Relaxed crystal structures

Sc2Pt3Si5 (Cmc21), relaxed in r2SCAN:
{"group": "Cmc2_1", "cell": {"a": 4.09, "b": 23.018, "c": 6.702}, "sites": [["Sc", "4a", 0, 0.0198, 0], ["Sc", "4a", 0, 0.3256, -0.0045], ["Pt", "4a", 0, 0.1061, 0.7323], ["Pt", "4a", 0, 0.2768, 0.5453], ["Pt", "4a", 0, 0.4446, 0.777], ["Si", "4a", 0, 0.1025, 0.3634], ["Si", "4a", 0, 0.2053, 0.8242], ["Si", "4a", 0, 0.2126, 0.2438], ["Si", "4a", 0, 0.3829, 0.4697], ["Si", "4a", 0, 0.4523, 0.1572]]}

Sc2Pt3Si5 (Ibam), relaxed in r2SCAN:
{"group": "Ibam", "cell": {"a": 9.99, "b": 10.94, "c": 5.929}, "sites": [["Sc", "8j", 0.2769, 0.3686, 0], ["Pt", "8j", 0.118, 0.1373, 0], ["Pt", "4b", 0.5, 0, 0.25], ["Si", "4a", 0, 0, 0.25], ["Si", "8g", 0, 0.2702, 0.25], ["Si", "8j", 0.3478, 0.1118, 0]]}

BaPt5Si2 (Immm), relaxed in r2SCAN:
{"group": "Immm", "cell": {"a": 3.968, "b": 7.071, "c": 10.131}, "sites": [["Ba", "2a", 0, 0, 0], ["Pt", "2d", 0.5, 0, 0.5], ["Pt", "8l", 0, 0.194, 0.341], ["Si", "4j", 0.5, 0, 0.2641]]}

La2Pt3GaSi4 (P-4m2), relaxed in r2SCAN:
{"group": "P-4m2", "cell": {"a": 4.295, "c": 9.977}, "sites": [["La", "2g", 0, 0.5, 0.2536], ["Pt", "1a", 0, 0, 0], ["Pt", "2g", 0, 0.5, 0.6175], ["Ga", "1b", 0.5, 0.5, 0], ["Si", "1c", 0.5, 0.5, 0.5], ["Si", "1d", 0, 0, 0.5], ["Si", "2g", 0, 0.5, 0.8624]]}

La2Pt3GaSi4 (Ibam), relaxed in r2SCAN:
{"group": "Ibam", "cell": {"a": 10.139, "b": 11.86, "c": 6.105}, "sites": [["La", "8j", 0.2648, 0.3722, 0], ["Pt", "8j", 0.1191, 0.1424, 0], ["Pt", "4b", 0.5, 0, 0.25], ["Ga", "4a", 0, 0, 0.25], ["Si", "8g", 0, 0.2674, 0.25], ["Si", "8j", 0.356, 0.113, 0]]}

La2Pt4AlSi3 (P-4m2), relaxed in r2SCAN:
{"group": "P-4m2", "cell": {"a": 4.295, "c": 10.051}, "sites": [["La", "2g", 0, 0.5, 0.2516], ["Pt", "1a", 0, 0, 0], ["Pt", "1b", 0.5, 0.5, 0], ["Pt", "2g", 0, 0.5, 0.6301], ["Al", "1c", 0.5, 0.5, 0.5], ["Si", "1d", 0, 0, 0.5], ["Si", "2g", 0, 0.5, 0.8737]]}

CaYPt4Si4 (P4mm), relaxed in r2SCAN:
{"group": "P4mm", "cell": {"a": 4.181, "c": 9.881}, "sites": [["Ca", "1a", 0, 0, 0], ["Y", "1b", 0.5, 0.5, 0.4903], ["Pt", "1a", 0, 0, 0.3749], ["Pt", "1b", 0.5, 0.5, 0.1241], ["Pt", "2c", 0.5, 0, 0.7456], ["Si", "1a", 0, 0, 0.6157], ["Si", "1b", 0.5, 0.5, 0.8793], ["Si", "2c", 0.5, 0, 0.2481]]}
